Relaxed surfaces of TiRu (Pm-3m)

Miller indices refer to the conventional cell with roughly a = 3.1 Å. A slab's termination, or an adsorbate's site, needn't be the most stable one. Unless it was free, the lattice is the bulk crystal's, which may come from another functional.

A (110) slab (4 Ru and 4 Ti atoms), relaxed in r2SCAN:
8
Lattice="3.0663 0 0 0 4.3364 0 0 0 21.2046" pbc="T T F"
Ti 0 0 7.357
Ru 1.533 2.168 7.484
Ru 1.533 0 9.521
Ti 0 2.168 9.49
Ti 0 0 11.715
Ru 1.533 2.168 11.683
Ru 1.533 0 13.721
Ti 0 2.168 13.848

A (110) slab with H added as an adsorbate (1 H, 16 Ru and 16 Ti atoms), relaxed in r2SCAN with the first 16 atoms held:
33
Lattice="6.1326 4.3364 0 -6.1326 4.3364 0 0 0 21.2046" pbc="T T F"
Ti 0 0 6.107
Ti -3.066 4.336 6.107
Ti 0 4.336 6.107
Ti 3.066 4.336 6.107
Ru -1.533 2.168 6.234
Ru 1.533 2.168 6.234
Ru -1.533 6.505 6.234
Ru 1.533 6.505 6.234
Ti -3.066 2.168 8.24
Ti 0 2.168 8.24
Ti 3.066 2.168 8.24
Ti 0 6.505 8.24
Ru -4.599 4.336 8.271
Ru -1.533 4.336 8.271
Ru 1.533 4.336 8.271
Ru 4.599 4.336 8.271
Ru -1.529 2.17 10.434
Ru 1.533 2.162 10.441
Ru -1.537 6.506 10.434
Ru 1.533 6.514 10.431
Ti -3.06 4.329 10.459
Ti 0.002 4.344 10.464
Ti 3.064 4.344 10.464
Ti -0.007 8.666 10.459
Ru -4.599 4.279 12.486
Ru -1.518 4.323 12.464
Ru 1.533 4.347 12.462
Ru 4.584 4.323 12.464
Ti -3.062 2.186 12.619
Ti 0.004 2.174 12.611
Ti 3.062 2.174 12.611
Ti -0.004 6.522 12.619
H 1.533 1.252 13.678

A (110) slab with H added as an adsorbate (1 H, 16 Ru and 16 Ti atoms), relaxed in r2SCAN with the first 16 atoms held:
33
Lattice="6.1326 4.3364 0 -6.1326 4.3364 0 0 0 21.2046" pbc="T T F"
Ti 0 0 6.107
Ti -3.066 4.336 6.107
Ti 0 4.336 6.107
Ti 3.066 4.336 6.107
Ru -1.533 2.168 6.234
Ru 1.533 2.168 6.234
Ru -1.533 6.505 6.234
Ru 1.533 6.505 6.234
Ti -3.066 2.168 8.24
Ti 0 2.168 8.24
Ti 3.066 2.168 8.24
Ti 0 6.505 8.24
Ru -4.599 4.336 8.271
Ru -1.533 4.336 8.271
Ru 1.533 4.336 8.271
Ru 4.599 4.336 8.271
Ru -1.533 2.162 10.439
Ru 1.533 2.162 10.439
Ti -3.052 4.336 10.449
Ti 3.052 4.336 10.449
Ru -1.538 6.511 10.435
Ru 1.538 6.511 10.435
Ti 0 4.343 10.456
Ti 0 8.668 10.471
Ru -4.617 4.315 12.508
Ru -1.546 4.332 12.459
Ru 1.546 4.332 12.459
Ru 4.617 4.315 12.508
Ti -3.066 2.176 12.617
Ti 0 2.205 12.606
Ti 3.066 2.176 12.617
Ti 0 6.472 12.624
H 0 0.31 13.55

A (110) slab with H added as an adsorbate (1 H, 16 Ru and 16 Ti atoms), relaxed in r2SCAN with the first 16 atoms held:
33
Lattice="6.1326 4.3364 0 -6.1326 4.3364 0 0 0 21.2046" pbc="T T F"
Ti 0 0 6.107
Ti -3.066 4.336 6.107
Ti 0 4.336 6.107
Ti 3.066 4.336 6.107
Ru -1.533 2.168 6.234
Ru 1.533 2.168 6.234
Ru -1.533 6.505 6.234
Ru 1.533 6.505 6.234
Ti -3.066 2.168 8.24
Ti 0 2.168 8.24
Ti 3.066 2.168 8.24
Ti 0 6.505 8.24
Ru -4.599 4.336 8.271
Ru -1.533 4.336 8.271
Ru 1.533 4.336 8.271
Ru 4.599 4.336 8.271
Ru 1.533 2.137 10.439
Ru -1.533 2.168 10.438
Ti -3.029 4.336 10.438
Ti 6.095 4.336 10.438
Ru -1.533 6.505 10.438
Ru 1.533 6.535 10.439
Ti 0.014 4.336 10.476
Ti 3.052 4.336 10.476
Ru -4.599 4.336 12.514
Ru -1.503 4.336 12.463
Ru 1.533 4.336 12.458
Ru 4.569 4.336 12.463
Ti 0.008 2.125 12.622
Ti -3.074 2.211 12.622
Ti -3.074 6.462 12.622
Ti 0.008 6.547 12.622
H -4.599 4.336 14.169

A (110) slab with OH added as an adsorbate (1 H, 1 O, 16 Ru and 16 Ti atoms), relaxed in r2SCAN with the first 16 atoms held:
34
Lattice="6.1326 4.3364 0 -6.1326 4.3364 0 0 0 21.2046" pbc="T T F"
Ti 0 0 6.107
Ti -3.066 4.336 6.107
Ti 0 4.336 6.107
Ti 3.066 4.336 6.107
Ru -1.533 2.168 6.234
Ru 1.533 2.168 6.234
Ru -1.533 6.505 6.234
Ru 1.533 6.505 6.234
Ti -3.066 2.168 8.24
Ti 0 2.168 8.24
Ti 3.066 2.168 8.24
Ti 0 6.505 8.24
Ru -4.599 4.336 8.271
Ru -1.533 4.336 8.271
Ru 1.533 4.336 8.271
Ru 4.599 4.336 8.271
Ru -1.526 2.166 10.429
Ru -1.54 6.502 10.429
Ru 1.533 6.503 10.414
Ru 1.533 2.174 10.46
Ti -3.065 4.333 10.458
Ti -0.005 4.338 10.463
Ti 3.071 4.338 10.463
Ti -0.001 8.669 10.458
Ru -4.599 4.226 12.451
Ru -1.559 4.351 12.462
Ru 4.625 4.351 12.462
Ru 1.533 4.475 12.483
Ti -0.028 2.161 12.639
Ti -3.039 6.498 12.639
Ti 0.004 6.484 12.623
Ti 3.062 6.484 12.623
O 1.533 2.75 13.881
H 1.533 2.907 14.83

A (110) slab with OH added as an adsorbate (1 H, 1 O, 16 Ru and 16 Ti atoms), relaxed in r2SCAN with the first 16 atoms held:
34
Lattice="6.1326 4.3364 0 -6.1326 4.3364 0 0 0 21.2046" pbc="T T F"
Ti 0 0 6.107
Ti -3.066 4.336 6.107
Ti 0 4.336 6.107
Ti 3.066 4.336 6.107
Ru -1.533 2.168 6.234
Ru 1.533 2.168 6.234
Ru -1.533 6.505 6.234
Ru 1.533 6.505 6.234
Ti -3.066 2.168 8.24
Ti 0 2.168 8.24
Ti 3.066 2.168 8.24
Ti 0 6.505 8.24
Ru -4.599 4.336 8.271
Ru -1.533 4.336 8.271
Ru 1.533 4.336 8.271
Ru 4.599 4.336 8.271
Ru -1.533 2.168 10.425
Ru -1.533 6.505 10.425
Ru 1.533 6.505 10.434
Ru 1.534 2.168 10.457
Ti -3.064 4.334 10.459
Ti -0.001 4.338 10.459
Ti 3.068 4.339 10.459
Ti -0.001 8.671 10.459
Ru -4.6 4.218 12.483
Ru -1.533 4.335 12.456
Ru 4.6 4.338 12.456
Ru 1.532 4.455 12.483
Ti -0.069 2.168 12.619
Ti -2.998 6.505 12.619
Ti 0.018 6.505 12.637
Ti 3.048 6.505 12.638
O 1.533 2.168 13.892
H 1.526 2.168 14.855
